Relaxed structures from a DFT study of CCCCC adsorbed on Ir(111)

They can include metastable forms and reference structures, such as a clean host or a free molecule. Learned potentials proposed many of the starting structures, and made any amorphous part.

A slab (C5Ir96), relaxed in rev-vdW-DF2 with the first 64 atoms held:
101
Lattice="10.9144 0 0 -5.4572 9.4522 0 0 0 27.5" pbc="T T F"
Ir 1.364 0.788 6
Ir 4.093 0.788 6
Ir 6.822 0.788 6
Ir 9.55 0.788 6
Ir 0 3.151 6
Ir 2.729 3.151 6
Ir 5.457 3.151 6
Ir 8.186 3.151 6
Ir -1.364 5.514 6
Ir 1.364 5.514 6
Ir 4.093 5.514 6
Ir 6.822 5.514 6
Ir -2.729 7.877 6
Ir 0 7.877 6
Ir 2.729 7.877 6
Ir 5.457 7.877 6
Ir 0 0 8.228
Ir 2.729 0 8.228
Ir 5.457 0 8.228
Ir 8.186 0 8.228
Ir -1.364 2.363 8.228
Ir 1.364 2.363 8.228
Ir 4.093 2.363 8.228
Ir 6.822 2.363 8.228
Ir -2.729 4.726 8.228
Ir 0 4.726 8.228
Ir 2.729 4.726 8.228
Ir 5.457 4.726 8.228
Ir -4.093 7.089 8.228
Ir -1.364 7.089 8.228
Ir 1.364 7.089 8.228
Ir 4.093 7.089 8.228
Ir 0 1.575 10.456
Ir 2.729 1.575 10.456
Ir 5.457 1.575 10.456
Ir 8.186 1.575 10.456
Ir -1.364 3.938 10.456
Ir 1.364 3.938 10.456
Ir 4.093 3.938 10.456
Ir 6.822 3.938 10.456
Ir -2.729 6.301 10.456
Ir 0 6.301 10.456
Ir 2.729 6.301 10.456
Ir 5.457 6.301 10.456
Ir -4.093 8.665 10.456
Ir -1.364 8.665 10.456
Ir 1.364 8.665 10.456
Ir 4.093 8.665 10.456
Ir 1.364 0.788 12.684
Ir 4.093 0.788 12.684
Ir 6.822 0.788 12.684
Ir 9.55 0.788 12.684
Ir 0 3.151 12.684
Ir 2.729 3.151 12.684
Ir 5.457 3.151 12.684
Ir 8.186 3.151 12.684
Ir -1.364 5.514 12.684
Ir 1.364 5.514 12.684
Ir 4.093 5.514 12.684
Ir 6.822 5.514 12.684
Ir -2.729 7.877 12.684
Ir 0 7.877 12.684
Ir 2.729 7.877 12.684
Ir 5.457 7.877 12.684
Ir 0.001 0.007 14.895
Ir 8.187 0.006 14.901
Ir 1.356 2.346 14.92
Ir 4.098 2.349 14.904
Ir 6.836 2.353 14.919
Ir 9.552 2.354 14.883
Ir -2.713 4.727 14.904
Ir 0.01 4.723 14.901
Ir 2.733 4.72 14.878
Ir 5.465 4.722 14.882
Ir -4.092 7.103 14.886
Ir -1.358 7.089 14.886
Ir 1.353 7.082 14.914
Ir 4.088 7.099 14.891
Ir -2.72 9.438 14.904
Ir -0.006 9.432 14.924
Ir 2.756 1.555 17.089
Ir 5.461 1.562 17.09
Ir 1.446 3.924 17.057
Ir 4.109 3.934 17.076
Ir -1.361 3.951 17.065
Ir 6.782 3.959 17.068
Ir -2.814 6.301 17.105
Ir 2.762 6.286 17.077
Ir 5.446 6.294 17.076
Ir 4.095 8.619 17.073
Ir -4.128 8.683 17.079
Ir 1.403 8.68 17.085
Ir 0.049 1.546 17.199
Ir 8.152 1.555 17.226
Ir 0.087 6.275 17.189
Ir -1.351 8.687 17.241
C -1.452 7.077 18.432
C -1.342 2.326 18.465
C -0.82 6.051 19.13
C -1.25 3.488 19.223
C -1.066 4.749 19.396

A slab (C5Ir96), relaxed in rev-vdW-DF2 with the first 64 atoms held:
101
Lattice="10.9144 0 0 -5.4572 9.4522 0 0 0 27.5" pbc="T T F"
Ir 1.364 0.788 6
Ir 4.093 0.788 6
Ir 6.822 0.788 6
Ir 9.55 0.788 6
Ir 0 3.151 6
Ir 2.729 3.151 6
Ir 5.457 3.151 6
Ir 8.186 3.151 6
Ir -1.364 5.514 6
Ir 1.364 5.514 6
Ir 4.093 5.514 6
Ir 6.822 5.514 6
Ir -2.729 7.877 6
Ir 0 7.877 6
Ir 2.729 7.877 6
Ir 5.457 7.877 6
Ir 0 0 8.228
Ir 2.729 0 8.228
Ir 5.457 0 8.228
Ir 8.186 0 8.228
Ir -1.364 2.363 8.228
Ir 1.364 2.363 8.228
Ir 4.093 2.363 8.228
Ir 6.822 2.363 8.228
Ir -2.729 4.726 8.228
Ir 0 4.726 8.228
Ir 2.729 4.726 8.228
Ir 5.457 4.726 8.228
Ir -4.093 7.089 8.228
Ir -1.364 7.089 8.228
Ir 1.364 7.089 8.228
Ir 4.093 7.089 8.228
Ir 0 1.575 10.456
Ir 2.729 1.575 10.456
Ir 5.457 1.575 10.456
Ir 8.186 1.575 10.456
Ir -1.364 3.938 10.456
Ir 1.364 3.938 10.456
Ir 4.093 3.938 10.456
Ir 6.822 3.938 10.456
Ir -2.729 6.301 10.456
Ir 0 6.301 10.456
Ir 2.729 6.301 10.456
Ir 5.457 6.301 10.456
Ir -4.093 8.665 10.456
Ir -1.364 8.665 10.456
Ir 1.364 8.665 10.456
Ir 4.093 8.665 10.456
Ir 1.364 0.788 12.684
Ir 4.093 0.788 12.684
Ir 6.822 0.788 12.684
Ir 9.55 0.788 12.684
Ir 0 3.151 12.684
Ir 2.729 3.151 12.684
Ir 5.457 3.151 12.684
Ir 8.186 3.151 12.684
Ir -1.364 5.514 12.684
Ir 1.364 5.514 12.684
Ir 4.093 5.514 12.684
Ir 6.822 5.514 12.684
Ir -2.729 7.877 12.684
Ir 0 7.877 12.684
Ir 2.729 7.877 12.684
Ir 5.457 7.877 12.684
Ir -1.36 2.368 14.904
Ir 1.36 2.357 14.884
Ir 4.092 2.361 14.889
Ir 6.829 2.36 14.901
Ir -2.717 4.729 14.904
Ir 0 4.724 14.902
Ir 2.733 4.747 14.919
Ir 5.461 4.727 14.899
Ir -4.086 7.084 14.907
Ir -1.362 7.081 14.899
Ir 1.372 7.09 14.886
Ir 4.103 7.098 14.897
Ir -2.732 9.446 14.889
Ir 0.018 9.436 14.914
Ir 2.743 9.448 14.899
Ir 5.44 9.437 14.926
Ir 0.013 1.578 17.073
Ir 2.731 1.568 17.074
Ir 5.461 1.569 17.081
Ir 8.188 1.622 17.077
Ir 1.416 3.884 17.069
Ir 4.101 3.922 17.078
Ir 6.782 3.905 17.081
Ir 0.005 6.291 17.093
Ir 5.508 6.265 17.085
Ir -4.07 8.66 17.079
Ir -1.383 8.714 17.065
Ir -1.365 3.889 17.217
Ir 2.749 6.247 17.154
Ir -2.767 6.298 17.221
Ir 1.323 8.69 17.173
Ir 4.183 8.698 17.224
C -1.452 5.455 18.506
C 2.936 7.988 18.536
C 1.809 7.343 18.883
C -0.421 6.045 19.232
C 0.686 6.685 19.303

A slab (C5Ir96), relaxed in rev-vdW-DF2 with the first 64 atoms held:
101
Lattice="10.9144 0 0 -5.4572 9.4522 0 0 0 27.5" pbc="T T F"
Ir 1.364 0.788 6
Ir 4.093 0.788 6
Ir 6.822 0.788 6
Ir 9.55 0.788 6
Ir 0 3.151 6
Ir 2.729 3.151 6
Ir 5.457 3.151 6
Ir 8.186 3.151 6
Ir -1.364 5.514 6
Ir 1.364 5.514 6
Ir 4.093 5.514 6
Ir 6.822 5.514 6
Ir -2.729 7.877 6
Ir 0 7.877 6
Ir 2.729 7.877 6
Ir 5.457 7.877 6
Ir 0 0 8.228
Ir 2.729 0 8.228
Ir 5.457 0 8.228
Ir 8.186 0 8.228
Ir -1.364 2.363 8.228
Ir 1.364 2.363 8.228
Ir 4.093 2.363 8.228
Ir 6.822 2.363 8.228
Ir -2.729 4.726 8.228
Ir 0 4.726 8.228
Ir 2.729 4.726 8.228
Ir 5.457 4.726 8.228
Ir -4.093 7.089 8.228
Ir -1.364 7.089 8.228
Ir 1.364 7.089 8.228
Ir 4.093 7.089 8.228
Ir 0 1.575 10.456
Ir 2.729 1.575 10.456
Ir 5.457 1.575 10.456
Ir 8.186 1.575 10.456
Ir -1.364 3.938 10.456
Ir 1.364 3.938 10.456
Ir 4.093 3.938 10.456
Ir 6.822 3.938 10.456
Ir -2.729 6.301 10.456
Ir 0 6.301 10.456
Ir 2.729 6.301 10.456
Ir 5.457 6.301 10.456
Ir -4.093 8.665 10.456
Ir -1.364 8.665 10.456
Ir 1.364 8.665 10.456
Ir 4.093 8.665 10.456
Ir 1.364 0.788 12.684
Ir 4.093 0.788 12.684
Ir 6.822 0.788 12.684
Ir 9.55 0.788 12.684
Ir 0 3.151 12.684
Ir 2.729 3.151 12.684
Ir 5.457 3.151 12.684
Ir 8.186 3.151 12.684
Ir -1.364 5.514 12.684
Ir 1.364 5.514 12.684
Ir 4.093 5.514 12.684
Ir 6.822 5.514 12.684
Ir -2.729 7.877 12.684
Ir 0 7.877 12.684
Ir 2.729 7.877 12.684
Ir 5.457 7.877 12.684
Ir 8.197 0.001 14.905
Ir -1.361 2.37 14.879
Ir 1.365 2.371 14.894
Ir 4.096 2.371 14.894
Ir 6.825 2.375 14.893
Ir -2.716 4.714 14.913
Ir -0.005 4.709 14.922
Ir 2.736 4.732 14.904
Ir 5.463 4.734 14.903
Ir -1.362 7.075 14.909
Ir 1.378 7.074 14.919
Ir 4.094 7.068 14.87
Ir 6.811 7.072 14.923
Ir -2.727 9.447 14.883
Ir 0.008 9.446 14.885
Ir -5.455 9.451 14.901
Ir 4.101 8.674 17.044
Ir 0.074 1.556 17.114
Ir 2.753 1.567 17.08
Ir 5.46 1.563 17.074
Ir 8.145 1.569 17.102
Ir 4.106 3.897 17.078
Ir 1.411 3.951 17.083
Ir 6.799 3.953 17.088
Ir -2.703 6.283 17.095
Ir 0 6.284 17.091
Ir -4.029 8.668 17.061
Ir -1.352 8.661 17.078
Ir 1.325 8.677 17.066
Ir 2.708 6.288 17.224
Ir 5.5 6.281 17.221
Ir -1.352 3.935 17.262
C 9.566 2.287 18.471
C 4.112 7.116 18.49
C 4.111 8.307 19.18
C 9.594 1.331 19.435
C 9.583 0.059 19.703

A slab (C5Ir96), relaxed in rev-vdW-DF2 with the first 64 atoms held:
101
Lattice="10.9144 0 0 -5.4572 9.4522 0 0 0 27.5" pbc="T T F"
Ir 1.364 0.788 6
Ir 4.093 0.788 6
Ir 6.822 0.788 6
Ir 9.55 0.788 6
Ir 0 3.151 6
Ir 2.729 3.151 6
Ir 5.457 3.151 6
Ir 8.186 3.151 6
Ir -1.364 5.514 6
Ir 1.364 5.514 6
Ir 4.093 5.514 6
Ir 6.822 5.514 6
Ir -2.729 7.877 6
Ir 0 7.877 6
Ir 2.729 7.877 6
Ir 5.457 7.877 6
Ir 0 0 8.228
Ir 2.729 0 8.228
Ir 5.457 0 8.228
Ir 8.186 0 8.228
Ir -1.364 2.363 8.228
Ir 1.364 2.363 8.228
Ir 4.093 2.363 8.228
Ir 6.822 2.363 8.228
Ir -2.729 4.726 8.228
Ir 0 4.726 8.228
Ir 2.729 4.726 8.228
Ir 5.457 4.726 8.228
Ir -4.093 7.089 8.228
Ir -1.364 7.089 8.228
Ir 1.364 7.089 8.228
Ir 4.093 7.089 8.228
Ir 0 1.575 10.456
Ir 2.729 1.575 10.456
Ir 5.457 1.575 10.456
Ir 8.186 1.575 10.456
Ir -1.364 3.938 10.456
Ir 1.364 3.938 10.456
Ir 4.093 3.938 10.456
Ir 6.822 3.938 10.456
Ir -2.729 6.301 10.456
Ir 0 6.301 10.456
Ir 2.729 6.301 10.456
Ir 5.457 6.301 10.456
Ir -4.093 8.665 10.456
Ir -1.364 8.665 10.456
Ir 1.364 8.665 10.456
Ir 4.093 8.665 10.456
Ir 1.364 0.788 12.684
Ir 4.093 0.788 12.684
Ir 6.822 0.788 12.684
Ir 9.55 0.788 12.684
Ir 0 3.151 12.684
Ir 2.729 3.151 12.684
Ir 5.457 3.151 12.684
Ir 8.186 3.151 12.684
Ir -1.364 5.514 12.684
Ir 1.364 5.514 12.684
Ir 4.093 5.514 12.684
Ir 6.822 5.514 12.684
Ir -2.729 7.877 12.684
Ir 0 7.877 12.684
Ir 2.729 7.877 12.684
Ir 5.457 7.877 12.684
Ir 0.008 0.001 14.895
Ir 8.19 0.002 14.895
Ir 1.352 2.349 14.92
Ir 4.096 2.353 14.901
Ir 6.836 2.354 14.916
Ir 9.551 2.358 14.889
Ir -2.718 4.723 14.902
Ir 0.002 4.721 14.898
Ir 2.731 4.721 14.877
Ir 5.463 4.722 14.88
Ir -4.074 7.083 14.915
Ir -1.361 7.088 14.878
Ir 1.353 7.079 14.914
Ir 4.095 7.099 14.893
Ir -2.716 9.442 14.912
Ir -0.007 9.438 14.919
Ir 2.744 1.581 17.089
Ir 5.465 1.576 17.084
Ir -1.353 3.928 17.083
Ir 1.438 3.94 17.062
Ir 4.103 3.94 17.078
Ir 6.769 3.95 17.063
Ir 2.755 6.287 17.08
Ir 5.453 6.288 17.075
Ir 4.101 8.614 17.072
Ir -4.12 8.676 17.084
Ir 1.41 8.676 17.077
Ir 0.058 1.534 17.197
Ir 8.146 1.545 17.198
Ir -2.771 6.312 17.152
Ir 0.069 6.301 17.16
Ir -1.356 8.729 17.224
C 9.566 2.247 18.46
C -1.349 7.255 18.506
C -1.352 5.984 18.943
C -1.348 3.404 19.235
C -1.347 4.684 19.317

A slab (C5Ir96), relaxed in rev-vdW-DF2 with the first 64 atoms held:
101
Lattice="10.9144 0 0 -5.4572 9.4522 0 0 0 27.5" pbc="T T F"
Ir 1.364 0.788 6
Ir 4.093 0.788 6
Ir 6.822 0.788 6
Ir 9.55 0.788 6
Ir 0 3.151 6
Ir 2.729 3.151 6
Ir 5.457 3.151 6
Ir 8.186 3.151 6
Ir -1.364 5.514 6
Ir 1.364 5.514 6
Ir 4.093 5.514 6
Ir 6.822 5.514 6
Ir -2.729 7.877 6
Ir 0 7.877 6
Ir 2.729 7.877 6
Ir 5.457 7.877 6
Ir 0 0 8.228
Ir 2.729 0 8.228
Ir 5.457 0 8.228
Ir 8.186 0 8.228
Ir -1.364 2.363 8.228
Ir 1.364 2.363 8.228
Ir 4.093 2.363 8.228
Ir 6.822 2.363 8.228
Ir -2.729 4.726 8.228
Ir 0 4.726 8.228
Ir 2.729 4.726 8.228
Ir 5.457 4.726 8.228
Ir -4.093 7.089 8.228
Ir -1.364 7.089 8.228
Ir 1.364 7.089 8.228
Ir 4.093 7.089 8.228
Ir 0 1.575 10.456
Ir 2.729 1.575 10.456
Ir 5.457 1.575 10.456
Ir 8.186 1.575 10.456
Ir -1.364 3.938 10.456
Ir 1.364 3.938 10.456
Ir 4.093 3.938 10.456
Ir 6.822 3.938 10.456
Ir -2.729 6.301 10.456
Ir 0 6.301 10.456
Ir 2.729 6.301 10.456
Ir 5.457 6.301 10.456
Ir -4.093 8.665 10.456
Ir -1.364 8.665 10.456
Ir 1.364 8.665 10.456
Ir 4.093 8.665 10.456
Ir 1.364 0.788 12.684
Ir 4.093 0.788 12.684
Ir 6.822 0.788 12.684
Ir 9.55 0.788 12.684
Ir 0 3.151 12.684
Ir 2.729 3.151 12.684
Ir 5.457 3.151 12.684
Ir 8.186 3.151 12.684
Ir -1.364 5.514 12.684
Ir 1.364 5.514 12.684
Ir 4.093 5.514 12.684
Ir 6.822 5.514 12.684
Ir -2.729 7.877 12.684
Ir 0 7.877 12.684
Ir 2.729 7.877 12.684
Ir 5.457 7.877 12.684
Ir 0 -0.001 14.896
Ir 8.185 -0.001 14.894
Ir -1.359 2.373 14.909
Ir 1.373 2.366 14.889
Ir 4.099 2.364 14.895
Ir 6.832 2.381 14.916
Ir -2.731 4.73 14.876
Ir 0.008 4.725 14.906
Ir 2.733 4.729 14.905
Ir 5.465 4.729 14.903
Ir -1.357 7.065 14.928
Ir 1.375 7.082 14.897
Ir 4.086 7.078 14.902
Ir 6.815 7.082 14.89
Ir -2.728 9.444 14.893
Ir -0.001 9.447 14.898
Ir 8.21 1.533 17.076
Ir 0.026 1.573 17.077
Ir 2.734 1.571 17.076
Ir 5.465 1.567 17.08
Ir -1.349 3.885 17.123
Ir 1.406 3.9 17.14
Ir 4.145 3.899 17.084
Ir 5.427 6.322 17.074
Ir -2.741 6.351 17.127
Ir -4.086 8.668 17.075
Ir -1.368 8.678 17.082
Ir 1.369 8.703 17.078
Ir 4.099 8.66 17.075
Ir 6.791 3.911 17.21
Ir 2.789 6.307 17.213
Ir -0.014 6.359 17.162
C 8.131 4.735 18.445
C 1.482 5.516 18.481
C 0.41 5.639 19.292
C -1.798 4.724 19.371
C -0.691 5.199 19.856
